Relaxed structures: GaAs/Al0.6875Ga0.3125As0.6875Sb0.3125 on GaAs(001)

Each layer is strained to the substrate's lattice, and an alloy is one quasirandom cell.

Bulk Al0.6875Ga0.3125As0.6875Sb0.3125, strained in its (001) plane (11 Al, 11 As, 5 Ga and 5 Sb atoms), relaxed in r2SCAN+rVV10:
32
Lattice="7.9917 0 0 0 7.9917 0 0 0 11.9221" pbc="T T T"
Al 4.086 3.984 0.629
Ga 4.022 0.023 0.728
Al 7.89 3.868 0.72
Al 7.982 0.11 0.824
As 2.025 0.074 2.202
As 5.978 0.05 2.207
Sb 2.017 3.945 2.208
As 5.963 3.926 2.207
Al 5.992 5.996 3.521
Al 2 6.104 3.629
Al 5.973 1.969 3.733
Al 2.017 1.91 3.842
As 4.031 1.949 5.226
As 7.956 1.951 5.215
Sb 4.033 6.025 5.227
Sb 7.956 6.026 5.22
Ga 4.078 3.889 6.687
Al 7.881 3.89 6.7
Al 4.01 0.109 6.811
Al 7.977 0.095 6.82
As 5.982 0.05 8.227
As 2.011 0.066 8.239
As 5.973 3.945 8.226
Sb 2.007 3.965 8.223
Ga 5.923 6.011 9.588
Al 5.984 1.977 9.708
Ga 2.095 6.093 9.691
Ga 2.002 1.932 9.814
As 4.029 1.97 11.173
As 7.951 1.953 11.166
As 4.041 6.03 11.164
Sb 7.971 6.018 11.177

A superlattice of the two layers (18 Al, 40 As, 30 Ga and 8 Sb atoms), relaxed in r2SCAN:
96
Lattice="7.9917 0 0 0 7.9917 0 0 0 34.8337" pbc="T T T"
Ga 4.023 0.07 0.745
Ga 7.963 0.086 0.725
Ga 0.005 3.9 0.688
Ga 3.992 3.911 0.709
As 1.992 0.031 2.118
As 1.993 3.957 2.119
As 5.999 3.959 2.115
As 5.998 0.034 2.166
Ga 1.993 5.992 3.502
Ga 5.998 5.982 3.515
Ga 1.996 1.994 3.568
Ga 5.995 2.009 3.584
As 0.003 5.989 4.936
As 3.993 5.989 4.927
As 0.003 2 4.979
As 3.992 2 4.976
Ga 0.002 4.003 6.371
Ga 3.993 4.005 6.367
Ga 0 7.982 6.366
Ga 3.996 7.981 6.362
As 1.999 4.002 7.779
As 5.992 4.001 7.779
As 1.999 7.985 7.778
As 5.992 7.985 7.779
Ga 1.999 2 9.184
Ga 5.993 1.997 9.189
Ga 1.998 5.991 9.192
Ga 5.993 5.993 9.196
As 0.003 2.001 10.601
As 3.992 2 10.604
As 0.003 5.989 10.601
As 3.992 5.989 10.6
Ga 3.996 3.999 12.021
Ga 7.991 3.998 12.022
Ga 0.01 7.988 12.003
Ga 3.985 7.986 12.004
As 1.999 4.003 13.436
As 5.992 4.003 13.437
As 1.997 7.983 13.434
As 5.993 7.982 13.387
Ga 1.998 1.998 14.833
Ga 5.993 1.969 14.799
Ga 5.994 6.022 14.837
Ga 1.998 5.992 14.869
As 4.013 1.987 16.224
As 7.974 1.977 16.223
As 4.012 6.012 16.28
As 7.975 6.011 16.278
Al 4.093 3.972 17.634
Al 7.894 3.969 17.622
Al 0.004 0.025 17.694
Ga 3.993 0.033 17.698
As 5.999 0.042 19.106
As 1.992 0.064 19.14
As 5.998 3.938 19.151
Sb 1.993 3.951 19.154
Al 5.994 6.008 20.452
Al 6.001 1.96 20.641
Al 1.999 6.107 20.572
Al 1.992 1.907 20.765
As 4.035 1.942 22.117
As 7.953 1.946 22.153
Sb 4.036 6.027 22.153
Sb 7.952 6.028 22.153
Ga 4.077 3.877 23.591
Al 7.877 3.889 23.624
Al 4.011 0.114 23.721
Al 7.977 0.092 23.749
As 5.977 0.053 25.142
As 5.966 3.944 25.137
Sb 2.009 3.965 25.135
As 2.015 0.07 25.153
Ga 5.925 6.011 26.497
Al 5.983 1.98 26.615
Ga 2.1 6.098 26.601
Ga 2.003 1.934 26.727
As 7.948 1.95 28.071
As 4.033 1.972 28.079
As 4.046 6.033 28.073
Sb 7.971 6.018 28.086
Al 4.084 3.986 29.448
Al 7.891 3.863 29.542
Ga 4.037 0.027 29.556
Al 7.972 0.112 29.653
As 2.027 0.088 31.005
Sb 2.019 3.947 31.027
As 5.961 3.922 31.017
As 5.979 0.056 31.06
Al 5.992 5.975 32.341
Al 1.999 6.123 32.419
Al 5.966 1.995 32.575
Al 2.027 1.908 32.655
As 7.974 1.975 34.017
Sb 4.017 6.004 34.021
Sb 7.97 6.008 34.016
As 4.017 1.974 34.069
